Relaxed structures: I41/a AgTcO4(001) on Fm-3m BaSe(100)

4 cells of AgTcO4(001) on 5 of BaSe(100), with [010] along [01-3]; the film is strained by +0.0% and +0.0% in the plane and +0.2% along its normal. The learned potential PET-MAD placed the film on the substrate, for up to three pairs of terminations. DFT then relaxed up to 6 Å on each side of the interface, with the rest of the substrate held and the rest of the film rigid, and the same atoms of each slab alone.

The interface (32 Ag, 30 Ba, 128 O, 30 Se and 32 Tc atoms), relaxed in r2SCAN+rVV10:
252
Lattice="4.6734 9.3468 0 -9.3468 4.6734 0 0 0 56" pbc="T T F"
Se 0.002 0.005 7.351
Ba -2.334 2.34 7.374
Se -4.672 4.679 7.351
Se 0.002 4.679 7.351
Ba -7.008 7.014 7.374
Ba -2.334 7.014 7.374
Ba 2.339 7.014 7.374
Se -4.672 9.352 7.351
Se 0.002 9.352 7.351
Ba -2.334 11.687 7.374
Ba 0.003 0.005 10.604
Se -2.335 2.343 10.609
Ba -4.67 4.679 10.604
Ba 0.003 4.679 10.604
Se -7.008 7.017 10.609
Se -2.335 7.017 10.609
Se 2.338 7.017 10.609
Ba -4.67 9.352 10.604
Ba 0.003 9.352 10.604
Se -2.335 11.69 10.609
Se 0 0 13.924
Ba -2.337 2.337 13.924
Se -4.673 4.673 13.924
Se 0 4.673 13.924
Ba -7.01 7.01 13.924
Ba -2.337 7.01 13.924
Ba 2.337 7.01 13.924
Se -4.673 9.347 13.924
Se 0 9.347 13.924
Ba -2.337 11.684 13.924
Ba 0 0 17.229
Se -2.337 2.337 17.229
Ba -4.673 4.673 17.229
Ba 0 4.673 17.229
Se -7.01 7.01 17.229
Se -2.337 7.01 17.229
Se 2.337 7.01 17.229
Ba -4.673 9.347 17.229
Ba 0 9.347 17.229
Se -2.337 11.684 17.229
Se -0.024 0.019 20.53
Ba -7.015 7.009 20.528
Ba 2.331 7.008 20.489
Se -4.659 9.326 20.526
Ba -2.34 11.685 20.49
Ba -2.353 2.325 20.561
Se -4.639 4.683 20.566
Se -0.043 4.662 20.564
Ba -2.329 7.02 20.559
Se -0.005 9.347 20.556
Se 2.351 7.001 23.632
Se -2.367 11.691 23.635
Se -7.018 7.01 23.733
Ba -4.709 9.405 23.821
Ba -4.655 13.958 23.83
Ba -4.806 4.655 23.875
Ba 0.116 4.692 23.872
Ba -0.01 9.344 23.927
Se -2.383 2.3 23.991
Se -2.31 7.04 23.978
O -1.063 4.178 26.291
O -3.654 5.185 26.302
O 1.003 8.156 26.286
O 3.782 8.476 26.347
O -3.824 10.193 26.344
O -1.044 10.513 26.288
Ag -2.665 2.086 26.515
O 1.632 4.349 26.46
O -6.351 4.996 26.462
Ag -2.034 7.236 26.505
Tc 2.351 8.296 27.324
Tc -2.393 10.37 27.324
Tc 0.23 3.928 27.39
Tc -4.953 5.41 27.401
Ag -8.356 4.642 27.491
Ag -5.711 9.351 27.489
O 0.209 2.255 27.848
O -4.941 7.075 27.889
O -2.264 8.881 28.221
O 2.218 9.782 28.227
O 2.502 6.851 28.254
O -2.549 11.813 28.256
O -4.697 4.284 28.666
O -0.029 5.033 28.673
O -2.185 3.239 29.259
O -6.977 5.581 29.258
O -2.541 6.073 29.261
O 0.156 7.94 29.261
O -7.106 8.408 29.257
O -4.568 10.222 29.35
O -0.209 10.721 29.261
O -4.829 13.112 29.349
Ag -1.231 1.214 30.223
Tc -2.363 4.656 30.231
Tc -7.04 6.995 30.245
Ag -3.498 8.099 30.219
Tc -0.028 9.33 30.244
Ag -5.931 3.381 30.34
Ag 1.205 5.936 30.342
Tc -4.699 11.667 30.296
O 0.86 2.237 31.181
O -3.754 4.52 31.245
O -0.974 4.791 31.247
O -5.593 7.078 31.181
O -1.46 9.187 31.211
O 1.403 9.473 31.213
O 3.222 6.883 31.262
O -3.275 11.777 31.263
O -2.108 2.405 32.189
O 2.053 4.571 32.186
O -6.782 4.742 32.189
O -2.62 6.907 32.186
O 0.228 7.079 32.189
O 4.39 9.244 32.186
O -4.445 9.415 32.189
O -0.284 11.581 32.186
Tc -3.534 2.319 33.154
Ag -0.027 3.489 33.154
Tc -8.207 4.656 33.154
Ag -4.7 5.825 33.154
Tc -1.197 6.992 33.154
Ag 2.31 8.162 33.154
Tc -5.87 9.329 33.154
Ag -2.363 10.499 33.154
O -3.619 3.743 34.12
O -1.113 5.568 34.12
O -8.293 6.08 34.12
O -5.786 7.904 34.12
O -1.283 8.417 34.12
O 1.224 10.241 34.12
O -5.956 10.753 34.12
O -3.449 12.578 34.12
O -1.282 2.577 35.056
O 1.224 4.4 35.055
O -5.956 4.914 35.056
O -3.449 6.737 35.055
O 1.055 7.251 35.056
O 3.561 9.074 35.055
O -3.619 9.588 35.056
O -1.112 11.41 35.055
Tc -1.197 1.152 36.021
Tc -5.87 3.489 36.021
Ag -2.366 4.66 36.022
Tc 1.14 5.825 36.021
Ag -7.04 6.997 36.022
Tc -3.534 8.162 36.021
Ag -0.029 9.334 36.022
Ag -4.703 11.67 36.022
O 0.228 1.236 36.987
O -4.446 3.572 36.987
O -0.283 5.737 36.989
O 2.564 5.909 36.987
O -4.957 8.074 36.989
O -2.109 8.246 36.987
O 2.053 10.411 36.989
O -2.62 12.748 36.989
O -1.452 3.402 37.92
O 1.397 3.574 37.923
O -6.125 5.739 37.92
O -3.276 5.91 37.923
O 0.885 8.076 37.92
O 3.734 8.247 37.923
O -3.789 10.413 37.92
O -0.94 10.584 37.923
Ag -3.532 2.32 38.888
Tc -0.029 3.487 38.888
Ag -8.205 4.657 38.888
Tc -4.702 5.824 38.888
Ag -1.195 6.994 38.888
Tc 2.308 8.161 38.888
Ag -5.868 9.331 38.888
Tc -2.365 10.498 38.888
O 0.056 2.063 39.854
O -4.618 4.399 39.854
O -0.114 4.912 39.855
O 2.392 6.736 39.854
O -4.788 7.248 39.855
O -2.281 9.073 39.854
O 2.222 9.585 39.855
O -2.451 11.922 39.855
O -2.281 3.232 40.789
O -6.954 5.569 40.789
O -2.45 6.082 40.79
O 0.056 7.905 40.789
O -7.124 8.419 40.79
O -4.617 10.242 40.789
O -0.114 10.756 40.79
O -4.787 13.093 40.79
Ag -1.198 1.155 41.756
Ag -5.871 3.492 41.756
Tc -2.365 4.657 41.755
Ag 1.139 5.829 41.756
Tc -7.039 6.994 41.755
Ag -3.534 8.165 41.756
Tc -0.029 9.331 41.755
Tc -4.702 11.667 41.755
O 0.885 2.232 42.723
O -3.788 4.569 42.723
O -0.941 4.741 42.722
O 3.222 6.906 42.723
O -5.614 7.078 42.722
O -1.452 9.242 42.723
O 1.396 9.414 42.722
O -3.277 11.751 42.722
O -2.108 2.443 43.711
O 2.053 4.529 43.699
O -6.781 4.78 43.711
O -2.62 6.866 43.699
O 0.229 7.117 43.711
O 4.39 9.202 43.699
O -4.444 9.453 43.711
O -0.284 11.539 43.699
Tc -3.537 2.318 44.669
Ag -0.034 3.486 44.734
Tc -8.21 4.655 44.669
Ag -4.707 5.823 44.734
Tc -1.2 6.992 44.669
Ag 2.303 8.16 44.734
Tc -5.873 9.329 44.669
Ag -2.37 10.496 44.734
O -3.686 3.761 45.609
O -1.06 5.551 45.612
O -8.36 6.098 45.609
O -5.734 7.887 45.612
O -1.35 8.435 45.609
O 1.276 10.224 45.612
O -6.023 10.771 45.609
O -3.397 12.561 45.612
O -1.409 2.592 46.709
O 1.331 4.381 46.697
O -6.082 4.929 46.709
O -3.342 6.718 46.697
O 0.928 7.266 46.709
O 3.668 9.055 46.697
O -3.745 9.602 46.709
O -1.005 11.391 46.697
Ag -2.379 4.656 47.518
Ag -7.052 6.993 47.518
Ag -0.042 9.33 47.518
Ag -4.715 11.666 47.518
Tc -1.209 1.146 47.651
Tc -5.883 3.483 47.651
Tc 1.128 5.819 47.651
Tc -3.546 8.156 47.651
O 0.193 1.379 48.602
O -4.481 3.716 48.602
O -0.275 5.579 48.599
O 2.53 6.052 48.602
O -4.949 7.916 48.599
O -2.144 8.389 48.602
O 2.061 10.253 48.599
O -2.612 12.589 48.599

The strained slab of I41/a AgTcO4(001) alone (32 Ag, 128 O and 32 Tc atoms), relaxed in r2SCAN+rVV10:
192
Lattice="4.6734 9.3468 0 -9.3468 4.6734 0 0 0 35.84" pbc="T T F"
O -1.432 3.276 6.807
O 1.356 3.696 6.809
O -6.114 5.606 6.811
O -3.326 6.026 6.805
O 0.895 7.939 6.811
O 3.683 8.359 6.804
O -3.773 10.281 6.808
O -0.984 10.701 6.807
Tc -0.039 3.486 7.774
Tc -4.718 5.82 7.773
Tc 2.291 8.155 7.772
Tc -2.379 10.494 7.773
Ag -3.545 2.32 7.902
Ag -8.219 4.656 7.902
Ag -1.209 6.992 7.901
Ag -5.882 9.33 7.901
O 0.141 2.034 8.715
O -4.534 4.37 8.718
O -0.221 4.939 8.713
O 2.475 6.707 8.721
O -4.896 7.275 8.71
O -2.197 9.043 8.717
O 2.113 9.613 8.706
O -2.559 11.949 8.71
O -2.232 3.221 9.765
O -6.905 5.558 9.767
O -2.519 6.091 9.763
O 0.104 7.896 9.766
O -7.192 8.428 9.764
O -4.569 10.232 9.764
O -0.183 10.765 9.764
O -4.857 13.102 9.762
Ag -1.204 1.152 10.689
Ag -5.878 3.489 10.691
Tc -2.371 4.657 10.718
Ag 1.133 5.826 10.692
Tc -7.045 6.994 10.72
Ag -3.541 8.163 10.69
Tc -0.035 9.331 10.72
Tc -4.709 11.668 10.717
O 0.881 2.201 11.691
O -3.792 4.538 11.69
O -0.946 4.777 11.682
O 3.218 6.875 11.69
O -5.619 7.114 11.683
O -1.456 9.212 11.691
O 1.392 9.451 11.682
O -3.283 11.787 11.681
O -2.111 2.406 12.656
O 2.05 4.571 12.653
O -6.784 4.742 12.656
O -2.623 6.908 12.653
O 0.226 7.079 12.656
O 4.387 9.245 12.653
O -4.448 9.416 12.656
O -0.287 11.581 12.653
Tc -3.537 2.319 13.621
Ag -0.029 3.489 13.621
Tc -8.21 4.656 13.621
Ag -4.703 5.826 13.621
Tc -1.2 6.993 13.621
Ag 2.307 8.163 13.621
Tc -5.873 9.33 13.621
Ag -2.366 10.499 13.621
O -3.622 3.744 14.587
O -1.115 5.568 14.587
O -8.296 6.08 14.587
O -5.789 7.905 14.587
O -1.285 8.417 14.587
O 1.221 10.242 14.587
O -5.959 10.754 14.587
O -3.452 12.578 14.587
O -1.285 2.578 15.523
O 1.222 4.401 15.522
O -5.958 4.915 15.523
O -3.452 6.738 15.522
O 1.052 7.251 15.523
O 3.558 9.074 15.522
O -3.622 9.588 15.523
O -1.115 11.411 15.522
Tc -1.2 1.153 16.488
Tc -5.873 3.489 16.488
Ag -2.369 4.661 16.489
Tc 1.137 5.826 16.488
Ag -7.042 6.997 16.489
Tc -3.536 8.163 16.488
Ag -0.032 9.334 16.489
Ag -4.706 11.671 16.489
O 0.225 1.236 17.454
O -4.449 3.573 17.454
O -0.286 5.738 17.456
O 2.562 5.91 17.454
O -4.96 8.075 17.456
O -2.112 8.246 17.454
O 2.05 10.411 17.456
O -2.623 12.748 17.456
O -1.455 3.403 18.387
O 1.394 3.574 18.39
O -6.128 5.74 18.387
O -3.279 5.911 18.39
O 0.882 8.076 18.387
O 3.731 8.248 18.39
O -3.792 10.413 18.387
O -0.943 10.584 18.39
Ag -3.535 2.321 19.355
Tc -0.031 3.488 19.355
Ag -8.208 4.658 19.355
Tc -4.705 5.825 19.355
Ag -1.198 6.994 19.355
Tc 2.305 8.161 19.355
Ag -5.871 9.331 19.355
Tc -2.368 10.498 19.355
O 0.053 2.063 20.321
O -4.62 4.4 20.321
O -0.117 4.912 20.322
O 2.39 6.737 20.321
O -4.79 7.249 20.322
O -2.284 9.073 20.321
O 2.22 9.585 20.322
O -2.454 11.922 20.322
O -2.284 3.232 21.256
O -6.957 5.569 21.256
O -2.453 6.083 21.257
O 0.053 7.906 21.256
O -7.127 8.42 21.257
O -4.62 10.243 21.256
O -0.117 10.756 21.257
O -4.79 13.093 21.257
Ag -1.201 1.156 22.223
Ag -5.874 3.492 22.223
Tc -2.368 4.658 22.222
Ag 1.136 5.829 22.223
Tc -7.042 6.994 22.222
Ag -3.537 8.166 22.223
Tc -0.031 9.331 22.222
Tc -4.705 11.668 22.222
O 0.882 2.233 23.19
O -3.791 4.57 23.19
O -0.944 4.741 23.189
O 3.219 6.906 23.19
O -5.617 7.078 23.189
O -1.455 9.243 23.19
O 1.393 9.415 23.189
O -3.28 11.752 23.189
O -2.11 2.444 24.178
O 2.05 4.529 24.166
O -6.784 4.781 24.178
O -2.623 6.866 24.166
O 0.226 7.117 24.178
O 4.387 9.203 24.166
O -4.447 9.454 24.178
O -0.287 11.54 24.166
Tc -3.54 2.319 25.136
Tc -8.213 4.656 25.136
Tc -1.203 6.992 25.136
Tc -5.876 9.329 25.136
Ag -0.036 3.487 25.201
Ag -4.71 5.823 25.201
Ag 2.3 8.16 25.201
Ag -2.373 10.497 25.201
O -3.689 3.762 26.076
O -1.063 5.551 26.079
O -8.363 6.098 26.076
O -5.737 7.888 26.079
O -1.353 8.435 26.076
O 1.274 10.225 26.079
O -6.026 10.772 26.076
O -3.4 12.561 26.079
O -1.411 2.593 27.176
O 1.328 4.382 27.164
O -6.085 4.93 27.176
O -3.345 6.719 27.164
O 0.925 7.266 27.176
O 3.665 9.055 27.164
O -3.748 9.603 27.176
O -1.008 11.392 27.164
Ag -2.381 4.657 27.985
Ag -7.055 6.994 27.985
Ag -0.045 9.33 27.985
Ag -4.718 11.667 27.985
Tc -1.212 1.146 28.119
Tc -5.885 3.483 28.119
Tc 1.125 5.82 28.119
Tc -3.549 8.156 28.119
O 0.19 1.379 29.069
O -4.483 3.716 29.069
O -0.278 5.58 29.067
O 2.527 6.053 29.069
O -4.952 7.917 29.067
O -2.147 8.39 29.069
O 2.058 10.253 29.067
O -2.615 12.59 29.067
